Relaxed surfaces of RuIrF6 (R-3)

Miller indices refer to the conventional cell with roughly a = 5.0 Å, c = 13.7 Å. A slab's termination, or an adsorbate's site, needn't be the most stable one. Unless it was free, the lattice is the bulk crystal's, which may come from another functional.

A (0001) slab (24 F, 4 Ir and 4 Ru atoms, net moment 4 μB), relaxed in r2SCAN:
32
Lattice="4.9677 0 0 0 8.6042 0 0 0 23.5364" pbc="T T F"
F 4.57 2.125 6.939
Ir 4.279 0.645 8.009
F 1.322 0.161 8.275
F 1.937 2.757 8.289
F 4.157 4.616 8.335
F 1.48 5.858 8.401
F 4.081 7.322 8.544
Ru 2.612 1.354 9.28
Ru 4.95 5.795 9.472
F 3.456 2.778 10.416
F 0.896 1.482 10.532
F 0.813 4.356 10.553
F 3.357 5.793 10.732
F 0.796 7.134 10.727
F 3.171 0.041 10.758
Ir 0.046 2.865 11.66
Ir 2.438 7.174 11.876
F 4.28 1.393 12.779
F 1.688 2.905 12.809
F 4.095 4.246 12.805
F 1.671 5.682 12.983
F 1.588 8.556 13.004
F 3.996 7.261 13.12
Ru 2.502 4.244 14.064
Ru 4.84 0.08 14.256
F 3.37 2.716 14.993
F 1.004 4.18 15.136
F 3.294 5.422 15.201
F 0.547 7.281 15.247
F 1.162 1.273 15.261
Ir 3.173 0.789 15.527
F 2.881 7.914 16.597

A (0001) slab with H added as an adsorbate (24 F, 1 H, 4 Ir and 4 Ru atoms, net moment 5 μB), relaxed in r2SCAN with the first 23 atoms held:
33
Lattice="4.9677 0 0 0 8.6042 0 0 0 23.5364" pbc="T T F"
F 4.57 2.125 5.689
Ir 4.279 0.645 6.759
F 1.322 0.161 7.025
F 1.937 2.757 7.039
F 4.157 4.616 7.085
F 1.48 5.858 7.151
F 4.081 7.322 7.294
Ru 2.612 1.354 8.03
Ru 4.95 5.795 8.222
F 3.456 2.778 9.166
F 0.896 1.482 9.282
F 0.813 4.356 9.303
F 3.171 0.041 9.508
F 3.357 5.793 9.482
F 0.796 7.134 9.477
Ir 0.046 2.865 10.41
Ir 2.438 7.174 10.626
F 4.28 1.393 11.529
F 1.688 2.905 11.559
F 4.095 4.246 11.555
F 1.671 5.682 11.733
F 1.588 8.556 11.754
F 3.996 7.261 11.87
Ru 2.515 4.254 12.816
Ru 4.858 0.096 13.005
F 3.444 2.787 13.805
F 1.2 1.315 13.866
F 1.037 4.196 13.907
F 3.309 5.456 13.937
F 0.588 7.283 13.952
Ir 3.234 0.877 14.372
H 4.449 0.98 15.31
F 2.699 8.011 15.366

A (0001) slab with H added as an adsorbate (24 F, 1 H, 4 Ir and 4 Ru atoms, net moment 3 μB), relaxed in r2SCAN with the first 23 atoms held:
33
Lattice="4.9677 0 0 0 8.6042 0 0 0 23.5364" pbc="T T F"
F 4.57 2.125 5.689
Ir 4.279 0.645 6.759
F 1.322 0.161 7.025
F 1.937 2.757 7.039
F 4.157 4.616 7.085
F 1.48 5.858 7.151
F 4.081 7.322 7.294
Ru 2.612 1.354 8.03
Ru 4.95 5.795 8.222
F 3.456 2.778 9.166
F 0.896 1.482 9.282
F 0.813 4.356 9.303
F 3.171 0.041 9.508
F 3.357 5.793 9.482
F 0.796 7.134 9.477
Ir 0.046 2.865 10.41
Ir 2.438 7.174 10.626
F 4.28 1.393 11.529
F 1.688 2.905 11.559
F 4.095 4.246 11.555
F 1.671 5.682 11.733
F 1.588 8.556 11.754
F 3.996 7.261 11.87
Ru 2.531 4.192 12.789
Ru 4.855 0.077 12.995
F 3.381 2.681 13.828
F 0.94 4.277 13.943
H 4.747 4.932 13.941
F 1.179 1.27 14.005
F 3.777 5.305 13.962
F 0.587 7.276 13.992
Ir 3.192 0.752 14.282
F 2.893 7.834 15.301

A (0001) slab (24 F, 4 Ir and 4 Ru atoms, net moment 4 μB), relaxed in HSE06+D4 with the first 23 atoms held:
32
Lattice="4.9677 0 0 0 8.6042 0 0 0 23.5364" pbc="T T F"
F 4.57 2.125 5.689
Ir 4.279 0.645 6.759
F 1.322 0.161 7.025
F 1.937 2.757 7.039
F 4.157 4.616 7.085
F 1.48 5.858 7.151
F 4.081 7.322 7.294
Ru 2.612 1.354 8.03
Ru 4.95 5.795 8.222
F 3.456 2.778 9.166
F 0.896 1.482 9.282
F 0.813 4.356 9.303
F 3.171 0.041 9.508
F 3.357 5.793 9.482
F 0.796 7.134 9.477
Ir 0.046 2.865 10.41
Ir 2.438 7.174 10.626
F 4.28 1.393 11.529
F 1.688 2.905 11.559
F 4.095 4.246 11.555
F 1.671 5.682 11.733
F 1.588 8.556 11.754
F 3.996 7.261 11.87
Ru 2.494 4.228 12.789
Ru 4.852 0.08 12.97
F 3.303 2.684 13.749
F 0.96 4.131 13.802
F 3.336 5.368 13.871
F 1.086 1.304 13.958
F 0.53 7.341 14.058
Ir 3.09 0.785 14.34
F 2.995 7.942 15.45

A (0001) slab with H added as an adsorbate (24 F, 1 H, 4 Ir and 4 Ru atoms, net moment 5 μB), relaxed in HSE06+D4 with the first 23 atoms held:
33
Lattice="4.9677 0 0 0 8.6042 0 0 0 23.5364" pbc="T T F"
F 4.57 2.125 5.689
Ir 4.279 0.645 6.759
F 1.322 0.161 7.025
F 1.937 2.757 7.039
F 4.157 4.616 7.085
F 1.48 5.858 7.151
F 4.081 7.322 7.294
Ru 2.612 1.354 8.03
Ru 4.95 5.795 8.222
F 3.456 2.778 9.166
F 0.896 1.482 9.282
F 0.813 4.356 9.303
F 3.171 0.041 9.508
F 3.357 5.793 9.482
F 0.796 7.134 9.477
Ir 0.046 2.865 10.41
Ir 2.438 7.174 10.626
F 4.28 1.393 11.529
F 1.688 2.905 11.559
F 4.095 4.246 11.555
F 1.671 5.682 11.733
F 1.588 8.556 11.754
F 3.996 7.261 11.87
Ru 2.511 4.255 12.794
Ru 4.868 0.085 12.977
F 1.174 1.297 13.848
F 3.416 2.783 13.776
F 1.048 4.186 13.88
F 3.296 5.437 13.91
F 0.568 7.296 13.958
Ir 3.218 0.889 14.345
H 4.46 0.973 15.239
F 2.714 8.029 15.332
